Relaxed structures from a DFT study of the gas-phase abstraction NbCl5 + SiH3 → NbCl4 + SiH3Cl

They can include metastable forms and fragments. Learned potentials proposed many of the starting structures.

The products' complex (5 Cl, 3 H, 1 Nb and 1 Si atoms, doublet), relaxed in ωB97X-D3(BJ):
10
pbc="F F F"
Nb -0.103 1.522 0.948
Cl -0.436 3.275 -0.463
Cl -1.803 -0.02 0.967
Cl 1.877 0.59 1.577
Cl 0.504 0.292 -1.466
Cl -0.569 2.597 2.901
Si 0.168 -1.755 -1.147
H -1.247 -2.028 -1.453
H 1.069 -2.421 -2.111
H 0.54 -2.052 0.247
